Relaxed structures from a DFT study of Mg on Zr's site at the I2 stacking fault on (0001) in Zr (P63/mmc)

They can include metastable forms and reference structures, such as a clean host or a free molecule. Learned potentials proposed many of the starting structures, and made any amorphous part.

A guest at one site (MgZr119), relaxed in r2SCAN:
120
Lattice="9.7341 -5.62 0 0 11.24 0 -1.6224 -0.9367 25.819" pbc="T T T"
Zr 6.485 -3.746 2.552
Zr 1.614 -0.934 2.564
Zr 4.866 -0.939 2.558
Zr 8.11 -0.936 2.557
Zr -0.002 1.864 2.564
Zr 3.245 1.874 2.552
Zr 6.486 1.872 2.558
Zr 1.62 4.684 2.558
Zr 4.864 4.681 2.558
Zr 8.116 4.686 2.564
Zr -0.002 7.489 2.552
Zr 3.245 7.492 2.557
Zr 4.86 -2.808 5.128
Zr 8.11 -2.811 5.126
Zr 3.243 0 5.127
Zr 6.488 -0.001 5.14
Zr 1.622 2.809 5.127
Zr 4.872 2.813 5.129
Zr 8.111 2.809 5.127
Zr -0.002 5.612 5.128
Zr 3.243 5.619 5.14
Zr 6.488 5.62 5.127
Zr 1.621 8.429 5.126
Zr -0.002 -0.001 5.172
Zr 6.47 -3.741 7.693
Zr 8.107 -0.951 7.722
Zr 1.61 -0.937 7.705
Zr 4.852 -0.935 7.722
Zr -0.006 1.862 7.705
Zr 3.255 1.879 7.693
Zr 6.494 1.877 7.723
Zr 1.616 4.669 7.722
Zr 4.872 4.686 7.723
Zr 8.112 4.684 7.705
Zr -0.005 7.474 7.693
Zr 3.23 7.496 7.722
Zr 4.871 -2.819 10.303
Zr 8.107 -2.812 10.307
Mg -0.004 -0.002 10.309
Zr 3.238 -0.005 10.306
Zr 6.483 -0.004 10.302
Zr 1.615 2.806 10.306
Zr 4.853 2.802 10.304
Zr 8.107 2.809 10.307
Zr -0.006 5.628 10.303
Zr 3.238 5.616 10.302
Zr 6.486 5.616 10.307
Zr 1.619 8.427 10.307
Zr 8.111 -4.677 12.909
Zr 3.277 -1.885 12.911
Zr 6.507 -1.871 12.888
Zr 1.635 0.944 12.908
Zr 4.866 0.931 12.888
Zr 8.114 0.951 12.887
Zr 3.239 3.749 12.888
Zr 6.469 3.735 12.913
Zr 0.006 3.781 12.911
Zr 1.633 6.571 12.888
Zr 4.881 6.551 12.887
Zr 0.006 9.363 12.909
Zr 6.5 -3.747 15.47
Zr 1.624 -0.933 15.477
Zr 4.877 -0.933 15.484
Zr 8.115 -0.93 15.484
Zr 0.005 1.873 15.477
Zr 3.244 1.873 15.471
Zr 6.493 1.872 15.484
Zr 1.63 4.69 15.484
Zr 4.867 4.687 15.484
Zr 8.119 4.688 15.478
Zr 0.005 7.503 15.47
Zr 3.252 7.493 15.484
Zr 8.116 -4.683 18.067
Zr 3.247 -1.871 18.071
Zr 6.491 -1.874 18.066
Zr 1.624 0.938 18.067
Zr 4.869 0.94 18.067
Zr 8.115 0.938 18.066
Zr 0.003 3.747 18.071
Zr 3.248 3.747 18.067
Zr 6.493 3.749 18.072
Zr 1.623 6.558 18.066
Zr 4.87 6.559 18.066
Zr 0.002 9.37 18.067
Zr 6.49 -3.746 20.639
Zr 1.624 -0.936 20.643
Zr 4.868 -0.936 20.641
Zr 8.113 -0.937 20.641
Zr 0.001 1.875 20.643
Zr 3.246 1.874 20.641
Zr 6.49 1.874 20.641
Zr 1.623 4.684 20.641
Zr 4.868 4.684 20.641
Zr 8.113 4.684 20.645
Zr 0.001 7.494 20.639
Zr 3.245 7.494 20.641
Zr 8.11 -4.683 23.221
Zr 3.245 -1.873 23.222
Zr 6.488 -1.875 23.22
Zr 1.621 0.936 23.219
Zr 4.868 0.936 23.22
Zr 8.111 0.937 23.218
Zr 0.001 3.746 23.222
Zr 3.244 3.748 23.22
Zr 6.488 3.746 23.225
Zr 1.62 6.556 23.22
Zr 4.867 6.556 23.218
Zr 0 9.365 23.221
Zr 6.49 -3.747 25.797
Zr -1.622 -0.936 25.798
Zr 1.623 -0.937 25.798
Zr 4.868 -0.936 25.8
Zr 8.112 -0.937 25.794
Zr 0 1.874 25.798
Zr 3.246 1.874 25.794
Zr 6.489 1.873 25.798
Zr 1.623 4.684 25.8
Zr 4.867 4.683 25.798
Zr 0 7.494 25.797
Zr 3.244 7.494 25.794

A guest at one site (MgZr119), relaxed in r2SCAN:
120
Lattice="9.7341 -5.62 0 0 11.24 0 -1.6224 -0.9367 25.819" pbc="T T T"
Zr 6.489 -3.747 2.558
Zr 1.629 -0.932 2.553
Zr 4.857 -0.931 2.552
Zr 8.114 -0.939 2.561
Zr 0.008 1.876 2.553
Zr 3.242 1.872 2.62
Zr 6.48 1.875 2.552
Zr 1.622 4.672 2.552
Zr 4.864 4.674 2.552
Zr 8.106 4.68 2.561
Zr 0 7.494 2.558
Zr 3.244 7.496 2.561
Zr 4.874 -2.796 5.124
Zr 8.119 -2.827 5.125
Zr -0.018 -0.011 5.111
Zr 3.241 -0.007 5.148
Zr 6.501 -0.011 5.113
Zr 1.614 2.811 5.148
Zr 4.87 2.812 5.147
Zr 8.1 2.792 5.126
Zr 0.015 5.619 5.124
Zr 3.241 5.635 5.113
Zr 6.468 5.619 5.126
Zr 1.611 8.445 5.125
Zr 6.484 -3.749 7.723
Zr 8.141 -0.959 7.72
Zr 1.578 -0.921 7.716
Zr 4.901 -0.923 7.715
Zr -0.009 1.827 7.716
Zr 6.486 1.827 7.716
Mg 3.239 1.87 7.719
Zr 1.651 4.706 7.715
Zr 4.825 4.704 7.716
Zr 8.071 4.66 7.72
Zr -0.005 7.49 7.723
Zr 3.241 7.53 7.72
Zr 4.869 -2.802 10.311
Zr 8.112 -2.826 10.309
Zr -0.025 -0.015 10.318
Zr 3.24 -0.009 10.286
Zr 6.503 -0.015 10.319
Zr 1.612 2.81 10.286
Zr 4.868 2.81 10.286
Zr 8.101 2.794 10.309
Zr 0.008 5.618 10.311
Zr 3.239 5.64 10.319
Zr 6.47 5.619 10.309
Zr 1.609 8.438 10.309
Zr 8.115 -4.679 12.901
Zr 3.25 -1.859 12.876
Zr 6.495 -1.872 12.903
Zr 1.633 0.943 12.875
Zr 4.864 0.943 12.876
Zr 8.119 0.941 12.902
Zr 0.015 3.744 12.876
Zr 3.249 3.741 12.876
Zr 6.484 3.744 12.875
Zr 1.626 6.561 12.903
Zr 4.874 6.561 12.902
Zr 0.005 9.367 12.901
Zr 6.495 -3.743 15.491
Zr 1.628 -0.931 15.474
Zr 4.872 -0.931 15.475
Zr 8.122 -0.936 15.482
Zr 0.008 1.875 15.474
Zr 3.249 1.876 15.472
Zr 6.492 1.877 15.474
Zr 1.63 4.685 15.475
Zr 4.871 4.684 15.474
Zr 8.112 4.683 15.481
Zr 0.006 7.497 15.491
Zr 3.25 7.502 15.482
Zr 8.116 -4.682 18.068
Zr 3.246 -1.871 18.065
Zr 6.49 -1.871 18.07
Zr 1.625 0.938 18.067
Zr 4.869 0.938 18.065
Zr 8.112 0.938 18.069
Zr 0.003 3.747 18.065
Zr 3.247 3.747 18.065
Zr 6.491 3.747 18.067
Zr 1.625 6.556 18.07
Zr 4.868 6.556 18.069
Zr 0.004 9.37 18.068
Zr 6.492 -3.748 20.643
Zr 1.625 -0.936 20.642
Zr 4.867 -0.934 20.64
Zr 8.117 -0.936 20.642
Zr 0.002 1.875 20.642
Zr 3.248 1.875 20.643
Zr 6.49 1.872 20.641
Zr 1.625 4.681 20.64
Zr 4.866 4.685 20.641
Zr 8.115 4.685 20.64
Zr 0 7.496 20.643
Zr 3.248 7.497 20.642
Zr 8.114 -4.683 23.222
Zr 3.243 -1.872 23.222
Zr 6.488 -1.873 23.217
Zr 1.624 0.938 23.221
Zr 4.867 0.938 23.223
Zr 8.112 0.937 23.225
Zr 0 3.744 23.222
Zr 3.246 3.746 23.223
Zr 6.49 3.747 23.216
Zr 1.622 6.556 23.217
Zr 4.867 6.556 23.225
Zr 0.001 9.368 23.222
Zr 6.492 -3.741 25.798
Zr 1.622 -0.924 25.807
Zr 4.872 -0.939 25.796
Zr 8.108 -0.939 25.797
Zr 0.011 1.867 25.807
Zr 3.235 1.868 25.808
Zr 6.489 1.879 25.799
Zr 1.622 4.688 25.796
Zr 4.872 4.681 25.799
Zr 8.107 4.68 25.796
Zr 0.006 7.493 25.798
Zr 3.241 7.492 25.797

A guest at one site (MgZr119), relaxed in r2SCAN:
120
Lattice="9.7341 -5.62 0 0 11.24 0 -1.6224 -0.9367 25.819" pbc="T T T"
Zr 6.488 -3.747 2.557
Zr 1.601 -0.912 2.558
Zr 4.885 -0.913 2.557
Zr 8.128 -0.947 2.557
Zr 0.01 1.843 2.558
Zr 6.475 1.843 2.558
Mg 3.243 1.872 2.554
Zr 1.652 4.687 2.557
Zr 4.833 4.687 2.558
Zr 8.092 4.672 2.556
Zr -0.001 7.492 2.557
Zr 3.244 7.513 2.557
Zr 4.87 -2.792 5.13
Zr 8.124 -2.826 5.13
Zr -0.015 -0.009 5.147
Zr 3.242 -0.002 5.115
Zr 6.498 -0.009 5.146
Zr 1.619 2.808 5.115
Zr 4.865 2.809 5.116
Zr 8.095 2.794 5.13
Zr 0.017 5.613 5.13
Zr 3.241 5.632 5.146
Zr 6.467 5.613 5.13
Zr 1.615 8.448 5.13
Zr 6.484 -3.75 7.71
Zr 1.624 -0.933 7.722
Zr 4.852 -0.933 7.722
Zr 8.104 -0.939 7.714
Zr 0.003 1.873 7.722
Zr 3.238 1.87 7.659
Zr 6.475 1.873 7.721
Zr 1.618 4.668 7.722
Zr 4.86 4.671 7.721
Zr 8.106 4.68 7.713
Zr -0.006 7.49 7.71
Zr 3.238 7.488 7.714
Zr 4.861 -2.818 10.301
Zr 8.102 -2.81 10.3
Zr -0.008 -0.005 10.309
Zr 3.238 0.003 10.295
Zr 6.486 -0.005 10.308
Zr 1.622 2.803 10.295
Zr 4.856 2.804 10.294
Zr 8.11 2.809 10.301
Zr -0.01 5.619 10.301
Zr 3.239 5.62 10.308
Zr 6.488 5.619 10.301
Zr 1.618 8.422 10.3
Zr 8.117 -4.679 12.894
Zr 3.25 -1.868 12.889
Zr 6.496 -1.871 12.895
Zr 1.629 0.941 12.895
Zr 4.873 0.941 12.892
Zr 8.119 0.94 12.895
Zr 0.007 3.749 12.889
Zr 3.252 3.75 12.892
Zr 6.495 3.75 12.89
Zr 1.628 6.561 12.895
Zr 4.874 6.561 12.895
Zr 0.007 9.369 12.894
Zr 6.496 -3.745 15.483
Zr 1.629 -0.934 15.483
Zr 4.871 -0.932 15.479
Zr 8.121 -0.933 15.481
Zr 0.006 1.878 15.483
Zr 3.252 1.878 15.484
Zr 6.495 1.876 15.48
Zr 1.629 4.685 15.479
Zr 4.872 4.687 15.48
Zr 8.119 4.687 15.48
Zr 0.005 7.499 15.483
Zr 3.253 7.5 15.481
Zr 8.116 -4.682 18.072
Zr 3.246 -1.871 18.07
Zr 6.491 -1.872 18.066
Zr 1.626 0.939 18.071
Zr 4.87 0.939 18.071
Zr 8.114 0.939 18.072
Zr 0.002 3.747 18.07
Zr 3.248 3.748 18.071
Zr 6.493 3.749 18.065
Zr 1.625 6.557 18.066
Zr 4.87 6.557 18.072
Zr 0.003 9.369 18.072
Zr 6.491 -3.741 20.643
Zr 4.873 -0.939 20.639
Zr 8.109 -0.938 20.643
Zr 6.491 1.879 20.644
Zr 1.624 4.689 20.639
Zr 4.873 4.682 20.644
Zr 8.109 4.681 20.64
Zr 0.006 7.492 20.643
Zr 3.242 7.491 20.643
Zr 1.623 -0.925 20.651
Zr 0.01 1.869 20.651
Zr 3.237 1.869 20.652
Zr 8.119 -4.68 23.216
Zr 3.237 -1.868 23.215
Zr 6.492 -1.875 23.226
Zr 4.86 0.939 23.216
Zr 8.112 0.937 23.225
Zr 0.001 3.738 23.215
Zr 3.243 3.739 23.216
Zr 6.486 3.745 23.226
Zr 1.622 6.559 23.226
Zr 4.868 6.557 23.225
Zr 0.006 9.372 23.216
Zr 1.622 0.936 23.279
Zr 6.504 -3.763 25.797
Zr 3.252 -3.727 25.795
Zr 1.621 -0.939 25.809
Zr 4.876 -0.943 25.783
Zr -0.003 1.874 25.809
Zr 3.246 1.874 25.809
Zr 6.475 1.857 25.797
Zr -1.602 4.68 25.795
Zr 1.622 4.694 25.783
Zr 4.845 4.679 25.797
Zr 8.101 4.677 25.782
Zr -0.007 7.514 25.797

A guest at one site (MgZr119), relaxed in r2SCAN:
120
Lattice="9.7341 -5.62 0 0 11.24 0 -1.6224 -0.9367 25.819" pbc="T T T"
Zr 1.626 -0.939 2.544
Zr 0 1.877 2.544
Zr 8.107 4.681 2.544
Zr 6.48 -3.741 2.571
Zr 8.104 -0.956 2.558
Zr 4.852 -0.921 2.557
Zr 3.254 1.879 2.572
Zr 6.51 1.877 2.557
Zr 1.628 4.663 2.557
Zr 4.88 4.699 2.557
Zr 0 7.482 2.571
Zr 3.224 7.496 2.558
Zr 4.863 -2.81 5.123
Zr 8.116 -2.816 5.135
Zr -0.002 -0.001 5.068
Zr 3.235 -0.004 5.134
Zr 6.486 -0.001 5.127
Zr 1.614 2.804 5.134
Zr 4.868 2.811 5.123
Zr 8.111 2.815 5.135
Zr -0.002 5.617 5.123
Zr 3.242 5.618 5.127
Zr 6.493 5.617 5.135
Zr 1.619 8.437 5.135
Zr 6.478 -3.745 7.719
Zr 1.607 -0.934 7.706
Zr 4.863 -0.948 7.716
Zr 8.112 -0.933 7.716
Zr -0.005 1.858 7.706
Zr 3.247 1.875 7.718
Zr 6.476 1.872 7.716
Zr 1.61 4.686 7.716
Zr 4.859 4.672 7.716
Zr 8.116 4.686 7.704
Zr -0.005 7.482 7.719
Zr 3.247 7.492 7.716
Zr 4.862 -2.814 10.31
Zr 8.107 -2.813 10.302
Zr -0.008 -0.005 10.302
Zr 3.238 -0.004 10.3
Zr 6.483 -0.004 10.3
Zr 1.615 2.806 10.3
Zr 4.859 2.806 10.309
Zr 8.105 2.806 10.3
Zr -0.006 5.618 10.31
Zr 3.238 5.617 10.3
Zr 6.483 5.616 10.3
Zr 1.617 8.428 10.302
Zr 8.116 -4.68 12.894
Zr 3.25 -1.868 12.895
Zr 6.496 -1.87 12.895
Zr 1.626 0.939 12.89
Zr 4.873 0.937 12.893
Zr 8.115 0.943 12.893
Zr 0.007 3.748 12.895
Zr 3.248 3.751 12.893
Zr 6.496 3.75 12.897
Zr 1.628 6.561 12.895
Zr 4.874 6.557 12.893
Zr 0.005 9.369 12.894
Zr 6.496 -3.744 15.483
Zr 1.626 -0.934 15.482
Zr 4.873 -0.932 15.486
Zr 8.118 -0.933 15.479
Zr 0.005 1.875 15.482
Zr 3.25 1.876 15.477
Zr 6.493 1.876 15.484
Zr 1.629 4.686 15.486
Zr 4.871 4.685 15.484
Zr 8.116 4.686 15.482
Zr 0.005 7.498 15.483
Zr 3.251 7.497 15.479
Zr 8.114 -4.694 18.079
Zr 3.246 -1.878 18.071
Zr 6.496 -1.869 18.07
Zr 1.63 0.941 18.067
Zr 4.863 0.941 18.072
Zr 8.113 0.932 18.067
Zr 3.246 3.741 18.072
Zr -0.004 3.75 18.071
Zr 6.502 3.754 18.08
Zr 1.629 6.561 18.07
Zr 4.864 6.561 18.067
Zr -0.008 9.374 18.079
Zr 6.498 -3.751 20.636
Zr 1.616 -0.938 20.637
Zr 4.868 -0.937 20.645
Zr 8.113 -0.938 20.647
Zr -0.004 1.869 20.637
Zr 3.249 1.876 20.649
Zr 6.492 1.882 20.636
Zr 1.623 4.684 20.645
Zr 4.876 4.681 20.636
Zr 0.001 7.503 20.636
Zr 3.244 7.495 20.647
Zr 8.115 4.685 20.702
Zr 8.112 -4.68 23.235
Zr 3.231 -1.857 23.22
Zr 6.482 -1.893 23.22
Zr 1.632 0.942 23.205
Zr 4.889 0.94 23.221
Zr 8.113 0.926 23.206
Zr 0.008 3.727 23.22
Zr 6.487 3.745 23.234
Zr 3.259 3.764 23.221
Zr 1.602 6.56 23.22
Zr 4.858 6.563 23.206
Zr 0.003 9.365 23.235
Zr 6.471 -3.771 25.797
Zr 8.111 -0.956 25.796
Mg -1.622 -0.936 25.799
Zr 1.61 -0.908 25.796
Zr 4.867 -0.937 25.797
Zr 0.019 1.848 25.796
Zr 3.263 1.884 25.796
Zr 6.522 1.87 25.796
Zr 1.622 4.684 25.797
Zr 4.881 4.713 25.796
Zr -0.031 7.49 25.797
Zr 3.227 7.503 25.796
